Relaxed structures: P4/nmm SnO(001) on P42/nmc HfO2(001)

4 cells of SnO(001) on 5 of HfO2(001), with [010] along [120]; the film is strained by +4.9% and +4.9% in the plane and −2.5% along its normal. The learned potential PET-MAD placed the film on the substrate, for up to three pairs of terminations. DFT then relaxed up to 6 Å on each side of the interface, with the rest of the substrate held and the rest of the film rigid, and the same atoms of each slab alone.

The interface (35 Hf, 110 O and 40 Sn atoms), relaxed in r2SCAN+rVV10:
185
Lattice="3.5642 7.1284 0 -7.1284 3.5642 0 0 0 56" pbc="T T F"
O -5.373 3.572 7.307
O -1.809 3.572 7.307
O 1.755 3.572 7.307
O -1.809 7.136 7.307
O 1.755 7.136 7.307
Hf -1.805 1.789 8.251
Hf -5.369 5.354 8.251
Hf -1.805 5.354 8.251
Hf 1.76 5.354 8.251
Hf -1.805 8.918 8.251
O -0.022 1.791 9.184
O -3.586 5.355 9.184
O -0.022 5.355 9.184
O -3.586 8.92 9.184
O -0.022 8.92 9.184
O -5.367 3.571 9.916
O -1.803 3.571 9.916
O 1.761 3.571 9.916
O -1.803 7.135 9.916
O 1.761 7.135 9.916
Hf -3.588 3.565 10.889
Hf -0.024 3.565 10.889
Hf -3.588 7.129 10.889
Hf -0.024 7.129 10.889
Hf 3.541 7.129 10.889
O -0.004 1.783 11.888
O -3.569 5.347 11.888
O -0.004 5.347 11.888
O -3.569 8.911 11.888
O -0.004 8.911 11.888
O -5.345 3.564 12.486
O -1.78 3.564 12.486
O -5.345 7.129 12.486
O -1.78 7.129 12.486
O 1.784 7.129 12.486
Hf -1.782 1.782 13.499
Hf -5.346 5.346 13.499
Hf -1.782 5.346 13.499
Hf 1.782 5.346 13.499
Hf -1.782 8.911 13.499
O -3.564 1.782 14.537
O 0 1.782 14.537
O -3.564 5.346 14.537
O 0 5.346 14.537
O -3.564 8.911 14.537
O -5.346 3.564 15.037
O -1.782 3.564 15.037
O 1.782 3.564 15.037
O -1.782 7.128 15.037
O 1.782 7.128 15.037
Hf 0 0 16.075
Hf -3.564 3.564 16.075
Hf 0 3.564 16.075
Hf -3.564 7.128 16.075
Hf 0 7.128 16.075
O -3.564 1.782 17.114
O 0 1.782 17.114
O -3.564 5.346 17.114
O 0 5.346 17.114
O -3.564 8.911 17.114
O -5.346 3.564 17.613
O -1.782 3.564 17.613
O 1.782 3.564 17.613
O -1.782 7.128 17.613
O 1.782 7.128 17.613
Hf -1.782 1.782 18.651
Hf -5.346 5.346 18.651
Hf -1.782 5.346 18.651
Hf 1.782 5.346 18.651
Hf -1.782 8.911 18.651
O -3.565 1.798 19.669
O -0.001 1.798 19.669
O -3.565 5.358 19.661
O 0 5.359 19.659
O -3.564 8.921 19.668
O 1.77 3.578 20.247
O -5.358 3.581 20.252
O -1.792 3.572 20.253
O -1.796 7.149 20.257
O 1.77 7.154 20.252
Hf -3.567 3.562 21.249
Hf -0.002 3.579 21.25
Hf -0.005 7.167 21.247
Hf -0.003 0.026 21.253
Hf -3.574 7.166 21.258
O -0.102 1.799 22.234
O -3.676 5.356 22.214
O -0.156 5.376 22.2
O -3.758 8.949 22.217
O -0.19 8.927 22.225
O 1.659 3.591 22.936
O -1.913 3.544 22.954
O -5.498 3.566 22.962
O -1.982 7.183 22.97
O 1.642 7.184 22.964
Hf -1.882 5.367 23.824
Hf -1.804 1.8 23.945
Hf -5.39 5.362 23.855
Hf 1.697 5.382 23.857
Hf -1.848 8.944 23.933
O 0.005 1.887 24.836
O -3.638 5.292 24.816
O -0.134 5.427 24.767
O -3.697 8.946 24.831
O -0.058 8.905 24.822
Sn -1.491 1.246 27.625
Sn -5.063 3.075 27.584
Sn -3.217 6.675 27.647
Sn 0.371 4.821 27.689
O -3.27 2.179 28.66
O -0.589 3.017 28.718
O -6.822 3.952 28.682
O -4.156 4.826 28.663
O -1.453 5.742 28.734
O -2.335 8.461 28.744
O 1.226 6.647 28.771
O -4.982 7.506 28.811
Sn -2.376 3.94 29.767
Sn -5.913 5.699 29.798
Sn -0.57 7.549 29.808
Sn -4.108 9.325 29.837
Sn -1.46 1.284 32.239
Sn -5.024 3.066 32.239
Sn 0.322 4.848 32.239
Sn -3.242 6.63 32.239
O -3.242 2.173 33.331
O -0.57 3.064 33.33
O -6.806 3.955 33.331
O -4.134 4.846 33.33
O -1.46 5.737 33.331
O 1.212 6.628 33.33
O -5.024 7.519 33.331
O -2.352 8.411 33.33
Sn -2.351 3.956 34.42
Sn -5.915 5.738 34.42
Sn -0.569 7.521 34.42
Sn -4.133 9.303 34.42
Sn -1.46 1.284 36.892
Sn -5.024 3.066 36.892
Sn 0.322 4.848 36.892
Sn -3.242 6.63 36.892
O -3.242 2.173 37.984
O -0.57 3.064 37.983
O -6.806 3.955 37.984
O -4.134 4.846 37.983
O -1.46 5.737 37.984
O 1.212 6.628 37.983
O -5.024 7.519 37.984
O -2.352 8.411 37.983
Sn -2.351 3.956 39.073
Sn -5.915 5.738 39.073
Sn -0.569 7.521 39.073
Sn -4.133 9.303 39.073
Sn -1.46 1.284 41.545
Sn -5.024 3.066 41.545
Sn 0.322 4.848 41.545
Sn -3.242 6.63 41.545
O -3.242 2.173 42.637
O -0.57 3.064 42.636
O -6.806 3.955 42.637
O -4.134 4.846 42.636
O -1.46 5.737 42.637
O 1.212 6.628 42.636
O -5.024 7.519 42.637
O -2.352 8.411 42.636
Sn -2.351 3.956 43.726
Sn -5.915 5.738 43.726
Sn -0.569 7.521 43.726
Sn -4.133 9.303 43.726
Sn -1.458 1.299 46.392
Sn -5.022 3.081 46.392
Sn 0.324 4.863 46.392
Sn -3.24 6.645 46.392
O -3.242 2.188 47.49
O -0.569 3.078 47.49
O -6.806 3.971 47.49
O -4.134 4.86 47.49
O -1.46 5.753 47.49
O 1.213 6.642 47.49
O -5.024 7.535 47.49
O -2.352 8.424 47.49
Sn -2.348 3.971 48.583
Sn -5.912 5.753 48.583
Sn -0.566 7.535 48.583
Sn -4.13 9.318 48.583

The strained slab of P4/nmm SnO(001) alone (40 O and 40 Sn atoms), relaxed in r2SCAN+rVV10:
80
Lattice="3.5642 7.1284 0 -7.1284 3.5642 0 0 0 34.56" pbc="T T F"
Sn -1.492 1.293 6.82
Sn -5.056 3.075 6.82
Sn 0.29 4.857 6.82
Sn -3.274 6.639 6.82
O -3.274 2.183 7.913
O -0.602 3.075 7.912
O -6.839 3.965 7.913
O -4.165 4.857 7.912
O -1.492 5.747 7.913
O 1.181 6.639 7.912
O -5.056 7.529 7.913
O -2.384 8.421 7.912
Sn -2.384 3.966 9.001
Sn -5.948 5.748 9.001
Sn -0.602 7.53 9.001
Sn -4.166 9.312 9.001
Sn -1.493 1.286 11.531
Sn -5.058 3.068 11.531
Sn 0.289 4.85 11.531
Sn -3.275 6.632 11.531
O -3.275 2.175 12.622
O -0.603 3.066 12.621
O -6.839 3.957 12.622
O -4.167 4.848 12.621
O -1.493 5.739 12.622
O 1.179 6.63 12.621
O -5.057 7.521 12.622
O -2.385 8.413 12.621
Sn -2.384 3.958 13.712
Sn -5.948 5.74 13.712
Sn -0.602 7.522 13.712
Sn -4.166 9.305 13.712
Sn -1.493 1.286 16.184
Sn -5.058 3.068 16.184
Sn 0.289 4.85 16.184
Sn -3.275 6.632 16.184
O -3.275 2.175 17.275
O -0.603 3.066 17.274
O -6.839 3.957 17.275
O -4.167 4.848 17.274
O -1.493 5.739 17.275
O 1.179 6.63 17.274
O -5.057 7.521 17.275
O -2.385 8.413 17.274
Sn -2.384 3.958 18.365
Sn -5.948 5.74 18.365
Sn -0.602 7.522 18.365
Sn -4.166 9.305 18.365
Sn -1.493 1.286 20.837
Sn -5.058 3.068 20.837
Sn 0.289 4.85 20.837
Sn -3.275 6.632 20.837
O -3.275 2.175 21.928
O -0.603 3.066 21.927
O -6.839 3.957 21.928
O -4.167 4.848 21.927
O -1.493 5.739 21.928
O 1.179 6.63 21.927
O -5.057 7.521 21.928
O -2.385 8.413 21.927
Sn -2.384 3.958 23.018
Sn -5.948 5.74 23.018
Sn -0.602 7.522 23.018
Sn -4.166 9.305 23.018
Sn -1.491 1.301 25.683
Sn -5.056 3.083 25.683
Sn 0.291 4.865 25.683
Sn -3.273 6.647 25.683
O -3.275 2.191 26.781
O -0.603 3.08 26.781
O -6.84 3.973 26.781
O -4.167 4.862 26.781
O -1.493 5.755 26.781
O 1.18 6.644 26.781
O -5.058 7.537 26.781
O -2.385 8.426 26.781
Sn -2.381 3.973 27.875
Sn -5.945 5.755 27.875
Sn -0.599 7.537 27.875
Sn -4.163 9.32 27.875
